Relaxed structures from a DFT study of hexane adsorbed on bare Cu(111)

They can include metastable forms and reference structures, such as a clean host or a free molecule. Learned potentials proposed many of the starting structures, and made any amorphous part.

A slab (C6Cu108H14), relaxed in r2SCAN+rVV10 with the first 54 atoms held:
128
Lattice="13.0813 0 0 -6.5407 11.3288 0 0 0 30" pbc="T T F"
Cu 2.907 0 5
Cu 7.267 0 5
Cu 11.628 0 5
Cu 0.727 1.259 5
Cu 5.087 1.259 5
Cu 9.448 1.259 5
Cu -1.454 2.518 5
Cu 2.907 2.518 5
Cu 7.267 2.518 5
Cu 0.727 3.776 5
Cu 5.087 3.776 5
Cu 9.448 3.776 5
Cu -1.454 5.035 5
Cu 2.907 5.035 5
Cu 7.267 5.035 5
Cu -3.634 6.294 5
Cu 0.727 6.294 5
Cu 5.087 6.294 5
Cu -1.454 7.553 5
Cu 2.907 7.553 5
Cu 7.267 7.553 5
Cu -3.634 8.811 5
Cu 0.727 8.811 5
Cu 5.087 8.811 5
Cu -5.814 10.07 5
Cu -1.454 10.07 5
Cu 2.907 10.07 5
Cu 1.454 0 7.056
Cu 5.814 0 7.056
Cu 10.174 0 7.056
Cu -0.727 1.259 7.056
Cu 3.634 1.259 7.056
Cu 7.994 1.259 7.056
Cu 1.454 2.518 7.056
Cu 5.814 2.518 7.056
Cu 10.174 2.518 7.056
Cu -0.727 3.776 7.056
Cu 3.634 3.776 7.056
Cu 7.994 3.776 7.056
Cu -2.907 5.035 7.056
Cu 1.454 5.035 7.056
Cu 5.814 5.035 7.056
Cu -0.727 6.294 7.056
Cu 3.634 6.294 7.056
Cu 7.994 6.294 7.056
Cu -2.907 7.553 7.056
Cu 1.454 7.553 7.056
Cu 5.814 7.553 7.056
Cu -5.087 8.811 7.056
Cu -0.727 8.811 7.056
Cu 3.634 8.811 7.056
Cu -2.907 10.07 7.056
Cu 1.454 10.07 7.056
Cu 5.814 10.07 7.056
Cu 2.171 1.245 9.096
Cu 6.535 1.247 9.101
Cu 10.894 1.245 9.1
Cu -0.009 2.504 9.099
Cu 4.355 2.505 9.099
Cu 8.716 2.505 9.099
Cu 2.171 3.766 9.099
Cu 6.535 3.764 9.1
Cu 10.894 3.763 9.1
Cu -0.009 5.023 9.101
Cu 4.354 5.024 9.098
Cu 8.714 5.022 9.1
Cu -2.189 6.281 9.099
Cu 2.171 6.284 9.099
Cu 6.534 6.281 9.099
Cu -0.009 7.541 9.1
Cu 4.353 7.54 9.099
Cu 8.713 7.538 9.099
Cu -2.189 8.798 9.101
Cu 2.172 8.8 9.099
Cu 6.532 8.797 9.1
Cu -4.369 10.055 9.098
Cu -0.008 10.058 9.101
Cu 4.353 10.057 9.1
Cu -2.187 11.317 9.105
Cu 2.175 11.316 9.099
Cu 6.532 11.314 9.099
Cu 0.711 1.236 11.135
Cu 5.082 1.244 11.14
Cu 9.437 1.239 11.139
Cu 2.894 2.499 11.12
Cu 7.261 2.502 11.136
Cu 11.613 2.497 11.139
Cu 0.71 3.754 11.136
Cu 5.079 3.764 11.134
Cu 9.437 3.758 11.14
Cu -1.467 5.016 11.14
Cu 2.897 5.022 11.129
Cu 7.257 5.018 11.14
Cu 0.713 6.276 11.137
Cu 5.078 6.278 11.138
Cu 9.436 6.275 11.14
Cu -1.466 7.531 11.139
Cu 2.897 7.537 11.136
Cu 7.256 7.533 11.14
Cu -3.648 8.79 11.137
Cu 0.716 8.792 11.139
Cu 5.076 8.793 11.14
Cu -1.465 10.047 11.14
Cu 7.254 10.049 11.139
Cu 2.896 10.051 11.14
Cu -3.651 11.308 11.131
Cu 0.72 11.308 11.135
Cu 5.075 11.309 11.139
H 5.151 1.445 13.484
H 1.204 3.191 13.64
H 3.663 3.481 13.627
H 2.705 1.146 13.707
H 2.162 5.537 13.707
H -2.284 10.418 13.734
C 4.724 1.085 14.44
H -0.648 10.577 14.382
C 3.286 1.57 14.543
C 3.157 3.086 14.526
C 1.718 3.583 14.534
H 0.585 5.444 14.492
C -1.683 10.902 14.514
C 1.62 5.1 14.556
H 5.333 1.557 15.219
H 1.184 3.158 15.391
H 3.7 3.512 15.379
H 2.827 1.171 15.456
H 2.061 5.512 15.466
H -2.037 10.521 15.476

A slab (C6Cu108H14), relaxed in r2SCAN+rVV10 with the first 54 atoms held:
128
Lattice="13.0813 0 0 -6.5407 11.3288 0 0 0 30" pbc="T T F"
Cu 2.907 0 5
Cu 7.267 0 5
Cu 11.628 0 5
Cu 0.727 1.259 5
Cu 5.087 1.259 5
Cu 9.448 1.259 5
Cu -1.454 2.518 5
Cu 2.907 2.518 5
Cu 7.267 2.518 5
Cu 0.727 3.776 5
Cu 5.087 3.776 5
Cu 9.448 3.776 5
Cu -1.454 5.035 5
Cu 2.907 5.035 5
Cu 7.267 5.035 5
Cu -3.634 6.294 5
Cu 0.727 6.294 5
Cu 5.087 6.294 5
Cu -1.454 7.553 5
Cu 2.907 7.553 5
Cu 7.267 7.553 5
Cu -3.634 8.811 5
Cu 0.727 8.811 5
Cu 5.087 8.811 5
Cu -5.814 10.07 5
Cu -1.454 10.07 5
Cu 2.907 10.07 5
Cu 1.454 0 7.056
Cu 5.814 0 7.056
Cu 10.174 0 7.056
Cu -0.727 1.259 7.056
Cu 3.634 1.259 7.056
Cu 7.994 1.259 7.056
Cu 1.454 2.518 7.056
Cu 5.814 2.518 7.056
Cu 10.174 2.518 7.056
Cu -0.727 3.776 7.056
Cu 3.634 3.776 7.056
Cu 7.994 3.776 7.056
Cu -2.907 5.035 7.056
Cu 1.454 5.035 7.056
Cu 5.814 5.035 7.056
Cu -0.727 6.294 7.056
Cu 3.634 6.294 7.056
Cu 7.994 6.294 7.056
Cu -2.907 7.553 7.056
Cu 1.454 7.553 7.056
Cu 5.814 7.553 7.056
Cu -5.087 8.811 7.056
Cu -0.727 8.811 7.056
Cu 3.634 8.811 7.056
Cu -2.907 10.07 7.056
Cu 1.454 10.07 7.056
Cu 5.814 10.07 7.056
Cu 2.173 1.244 9.098
Cu 6.533 1.246 9.105
Cu 10.895 1.246 9.102
Cu -0.005 2.505 9.098
Cu 4.353 2.505 9.103
Cu 8.716 2.504 9.103
Cu 2.172 3.764 9.099
Cu 6.532 3.766 9.1
Cu 10.896 3.764 9.099
Cu -0.008 5.022 9.1
Cu 4.351 5.025 9.099
Cu 8.713 5.024 9.098
Cu -2.188 6.28 9.1
Cu 2.171 6.282 9.099
Cu 6.532 6.283 9.099
Cu -0.009 7.538 9.099
Cu 4.352 7.541 9.099
Cu 8.713 7.539 9.1
Cu -2.189 8.795 9.098
Cu 2.171 8.797 9.097
Cu 6.533 8.798 9.1
Cu -4.368 10.055 9.099
Cu -0.009 10.054 9.098
Cu 4.354 10.057 9.098
Cu -2.188 11.314 9.1
Cu 2.174 11.317 9.105
Cu 6.536 11.315 9.098
Cu 0.715 1.238 11.14
Cu 5.07 1.234 11.14
Cu 9.443 1.241 11.142
Cu 2.889 2.498 11.134
Cu 7.257 2.506 11.132
Cu 11.623 2.502 11.135
Cu 0.715 3.758 11.14
Cu 5.072 3.763 11.135
Cu 9.441 3.765 11.134
Cu -1.464 5.017 11.141
Cu 2.892 5.018 11.136
Cu 7.258 5.022 11.136
Cu 0.714 6.274 11.14
Cu 5.076 6.278 11.137
Cu 9.437 6.276 11.141
Cu -1.466 7.531 11.14
Cu 2.895 7.531 11.14
Cu 7.257 7.534 11.14
Cu -3.646 8.79 11.139
Cu 0.715 8.787 11.137
Cu 5.078 8.79 11.14
Cu -1.469 10.044 11.136
Cu 2.899 10.04 11.129
Cu 7.257 10.049 11.14
Cu -3.649 11.307 11.137
Cu 0.711 11.3 11.133
Cu 5.083 11.305 11.133
H 9.415 1.294 13.345
H 5.15 1.25 13.527
H 7.306 0.026 13.602
H 7.255 2.559 13.592
H 5.019 3.78 13.672
H 3.104 11.094 14.174
C 9.202 0.76 14.294
C 7.692 0.63 14.441
C 5.434 1.798 14.444
H 3.616 2.997 14.403
C 6.947 1.956 14.467
C 4.697 3.125 14.493
H 7.458 0.057 15.347
H 5.117 1.157 15.274
H 10.977 1.518 15.278
H 7.238 2.543 15.344
C 9.896 1.505 15.425
H 4.901 3.658 15.426
H 9.56 2.541 15.491
H 9.694 1.025 16.387

A slab (C6Cu108H14), relaxed in rev-vdW-DF2 with the first 54 atoms held:
128
Lattice="13.2553 0 0 -6.6277 11.4794 0 0 0 30.399" pbc="T T F"
Cu 2.946 0 5.066
Cu 7.364 0 5.066
Cu 11.783 0 5.066
Cu 0.737 1.276 5.066
Cu 5.155 1.276 5.066
Cu 9.574 1.276 5.066
Cu -1.473 2.551 5.066
Cu 2.946 2.551 5.066
Cu 7.364 2.551 5.066
Cu 0.737 3.826 5.066
Cu 5.155 3.826 5.066
Cu 9.574 3.826 5.066
Cu -1.473 5.102 5.066
Cu 2.946 5.102 5.066
Cu 7.364 5.102 5.066
Cu -3.682 6.378 5.066
Cu 0.737 6.378 5.066
Cu 5.155 6.378 5.066
Cu -1.473 7.654 5.066
Cu 2.946 7.654 5.066
Cu 7.364 7.654 5.066
Cu -3.682 8.928 5.066
Cu 0.737 8.928 5.066
Cu 5.155 8.928 5.066
Cu -5.891 10.204 5.066
Cu -1.473 10.204 5.066
Cu 2.946 10.204 5.066
Cu 1.473 0 7.15
Cu 5.891 0 7.15
Cu 10.309 0 7.15
Cu -0.737 1.276 7.15
Cu 3.682 1.276 7.15
Cu 8.1 1.276 7.15
Cu 1.473 2.551 7.15
Cu 5.891 2.551 7.15
Cu 10.309 2.551 7.15
Cu -0.737 3.826 7.15
Cu 3.682 3.826 7.15
Cu 8.1 3.826 7.15
Cu -2.946 5.102 7.15
Cu 1.473 5.102 7.15
Cu 5.891 5.102 7.15
Cu -0.737 6.378 7.15
Cu 3.682 6.378 7.15
Cu 8.1 6.378 7.15
Cu -2.946 7.654 7.15
Cu 1.473 7.654 7.15
Cu 5.891 7.654 7.15
Cu -5.155 8.928 7.15
Cu -0.737 8.928 7.15
Cu 3.682 8.928 7.15
Cu -2.946 10.204 7.15
Cu 1.473 10.204 7.15
Cu 5.891 10.204 7.15
Cu 2.2 1.259 9.219
Cu 6.617 1.257 9.218
Cu 11.035 1.258 9.222
Cu -0.01 2.535 9.219
Cu 4.41 2.534 9.219
Cu 8.826 2.534 9.22
Cu 2.2 3.81 9.219
Cu 6.617 3.81 9.218
Cu 11.035 3.811 9.219
Cu -0.01 5.086 9.218
Cu 4.408 5.084 9.219
Cu 8.825 5.087 9.218
Cu -2.22 6.362 9.218
Cu 2.199 6.36 9.219
Cu 6.616 6.361 9.218
Cu -0.01 7.635 9.219
Cu 4.407 7.635 9.219
Cu 8.826 7.637 9.218
Cu -2.219 8.911 9.219
Cu 2.198 8.909 9.218
Cu 6.616 8.911 9.218
Cu -4.428 10.187 9.218
Cu -0.01 10.185 9.218
Cu 4.407 10.185 9.218
Cu -2.217 11.462 9.217
Cu 2.198 11.46 9.219
Cu 6.618 11.463 9.222
Cu 5.139 1.249 11.29
Cu 9.552 1.245 11.286
Cu 0.724 1.254 11.285
Cu 2.933 2.526 11.287
Cu 7.343 2.524 11.282
Cu 11.767 2.53 11.284
Cu 0.723 3.805 11.285
Cu 5.138 3.8 11.29
Cu 9.555 3.805 11.282
Cu -1.488 5.08 11.286
Cu 2.931 5.076 11.289
Cu 7.345 5.077 11.285
Cu 0.721 6.352 11.289
Cu 5.138 6.351 11.289
Cu 9.557 6.354 11.287
Cu -1.488 7.627 11.289
Cu 2.929 7.626 11.289
Cu 7.348 7.625 11.287
Cu -3.696 8.901 11.286
Cu 0.72 8.901 11.289
Cu 5.138 8.899 11.287
Cu -1.488 10.177 11.289
Cu 2.927 10.174 11.287
Cu 7.35 10.174 11.283
Cu 5.136 11.448 11.285
Cu -3.694 11.453 11.282
Cu 0.718 11.451 11.288
H 0.647 1.325 13.765
H 9.531 1.311 13.836
H 11.675 2.576 13.824
H 11.766 0.054 13.893
H 9.427 3.848 13.904
H -5.859 10.273 13.972
C 0.365 0.806 14.707
C 9.847 1.878 14.738
C 11.367 2.008 14.73
H 8.039 3.112 14.736
H -4.445 11.067 14.7
C 12.101 0.671 14.755
C 9.133 3.225 14.77
C -5.536 10.947 14.787
H 0.705 1.471 15.521
H 9.532 1.263 15.599
H 11.692 2.625 15.588
H 11.807 0.104 15.658
H 9.392 3.792 15.678
H -5.748 10.435 15.738

A slab (C6Cu108H14), relaxed in vdW-DF2 with the first 54 atoms held:
128
Lattice="13.7917 0 0 -6.8958 11.9439 0 0 0 31.629" pbc="T T F"
Cu 3.065 0 5.271
Cu 7.662 0 5.271
Cu 12.259 0 5.271
Cu 0.766 1.327 5.271
Cu 5.363 1.327 5.271
Cu 9.961 1.327 5.271
Cu -1.533 2.655 5.271
Cu 3.065 2.655 5.271
Cu 7.662 2.655 5.271
Cu 0.767 3.981 5.271
Cu 5.363 3.981 5.271
Cu 9.961 3.981 5.271
Cu -1.533 5.308 5.271
Cu 3.065 5.308 5.271
Cu 7.662 5.308 5.271
Cu -3.831 6.636 5.271
Cu 0.766 6.636 5.271
Cu 5.363 6.636 5.271
Cu -1.533 7.963 5.271
Cu 3.065 7.963 5.271
Cu 7.662 7.963 5.271
Cu -3.831 9.289 5.271
Cu 0.767 9.289 5.271
Cu 5.363 9.289 5.271
Cu -6.13 10.617 5.271
Cu -1.533 10.617 5.271
Cu 3.065 10.617 5.271
Cu 1.533 0 7.439
Cu 6.13 0 7.439
Cu 10.726 0 7.439
Cu -0.766 1.327 7.439
Cu 3.831 1.327 7.439
Cu 8.428 1.327 7.439
Cu 1.533 2.655 7.439
Cu 6.13 2.655 7.439
Cu 10.726 2.655 7.439
Cu -0.766 3.981 7.439
Cu 3.831 3.981 7.439
Cu 8.428 3.981 7.439
Cu -3.065 5.308 7.439
Cu 1.533 5.308 7.439
Cu 6.13 5.308 7.439
Cu -0.767 6.636 7.439
Cu 3.831 6.636 7.439
Cu 8.428 6.636 7.439
Cu -3.065 7.963 7.439
Cu 1.533 7.963 7.439
Cu 6.13 7.963 7.439
Cu -5.363 9.289 7.439
Cu -0.767 9.289 7.439
Cu 3.831 9.289 7.439
Cu -3.065 10.617 7.439
Cu 1.533 10.617 7.439
Cu 6.13 10.617 7.439
Cu 2.285 1.3 9.588
Cu 6.879 1.298 9.589
Cu 11.476 1.299 9.588
Cu -0.015 2.628 9.586
Cu 4.582 2.626 9.59
Cu 9.177 2.627 9.589
Cu 2.284 3.953 9.589
Cu 6.879 3.954 9.589
Cu 11.476 3.956 9.587
Cu -0.016 5.281 9.588
Cu 4.581 5.28 9.59
Cu 9.177 5.283 9.588
Cu -2.316 6.609 9.589
Cu 2.282 6.607 9.59
Cu 6.878 6.608 9.589
Cu -0.017 7.934 9.59
Cu 4.58 7.933 9.589
Cu 9.178 7.936 9.589
Cu -2.315 9.262 9.589
Cu 2.281 9.26 9.589
Cu 6.879 9.261 9.588
Cu -4.612 10.589 9.588
Cu -0.017 10.588 9.589
Cu 4.58 10.587 9.587
Cu -2.313 11.916 9.588
Cu 2.281 11.914 9.588
Cu 6.88 11.916 9.588
Cu 0.745 1.288 11.741
Cu 9.932 1.282 11.742
Cu 3.042 2.613 11.749
Cu 7.634 2.612 11.745
Cu 12.236 2.616 11.737
Cu 0.743 3.942 11.747
Cu 9.935 3.943 11.741
Cu -1.557 5.269 11.747
Cu 7.636 5.267 11.748
Cu 0.742 6.594 11.75
Cu 5.338 6.593 11.75
Cu 9.936 6.595 11.749
Cu 3.04 7.92 11.75
Cu 7.637 7.92 11.749
Cu -3.854 9.247 11.748
Cu 0.741 9.247 11.75
Cu 5.338 9.246 11.748
Cu -1.557 10.575 11.75
Cu 3.038 10.572 11.747
Cu 7.638 10.572 11.742
Cu -3.853 11.902 11.745
Cu 0.74 11.901 11.749
Cu 5.337 11.898 11.739
Cu 5.339 1.285 11.751
Cu 5.339 3.939 11.751
Cu 3.041 5.266 11.75
Cu -1.557 7.921 11.75
H 12.274 0.027 14.613
H 0.656 1.266 14.555
H 10.038 1.312 14.57
H 12.212 2.552 14.598
H 9.95 3.849 14.635
H -6.149 10.675 14.651
H 8.558 3.127 15.448
H -4.754 11.407 15.449
C 12.604 0.613 15.484
C 0.35 0.723 15.461
C 10.35 1.867 15.466
C 11.887 1.977 15.478
C 9.645 3.236 15.49
C -5.84 11.298 15.498
H 0.684 1.332 16.308
H 10.021 1.269 16.324
H 12.294 0.043 16.37
H 12.203 2.558 16.354
H 9.894 3.791 16.399
H -6.085 10.755 16.415

The free adsorbate (C6H14), relaxed in rev-vdW-DF2:
20
C6H14
C 3.209 -0.05 -0.172
C 1.877 0.256 0.509
C 0.67 -0.149 -0.334
C -0.67 0.149 0.334
C -1.877 -0.255 -0.509
C -3.209 0.049 0.172
H 4.064 0.25 0.451
H 3.292 0.482 -1.132
H 3.307 -1.126 -0.381
H 1.83 -0.264 1.482
H 1.815 1.334 0.736
H 0.732 -1.229 -0.563
H 0.716 0.372 -1.308
H -0.716 -0.373 1.308
H -0.732 1.228 0.564
H -1.814 -1.334 -0.737
H -1.829 0.266 -1.482
H -3.292 -0.483 1.132
H -3.308 1.126 0.382
H -4.063 -0.25 -0.452

The free adsorbate (C6H14), relaxed in vdW-DF2:
20
C6H14
C 3.238 -0.05 -0.174
C 1.894 0.257 0.512
C 0.675 -0.151 -0.338
C -0.676 0.151 0.338
C -1.894 -0.257 -0.512
C -3.238 0.05 0.174
H 4.083 0.249 0.45
H 3.321 0.48 -1.127
H 3.337 -1.12 -0.38
H 1.85 -0.261 1.477
H 1.835 1.329 0.735
H 0.736 -1.224 -0.562
H 0.72 0.368 -1.304
H -0.721 -0.369 1.304
H -0.736 1.224 0.563
H -1.835 -1.328 -0.737
H -1.85 0.263 -1.477
H -3.322 -0.482 1.126
H -3.337 1.119 0.382
H -4.083 -0.249 -0.45
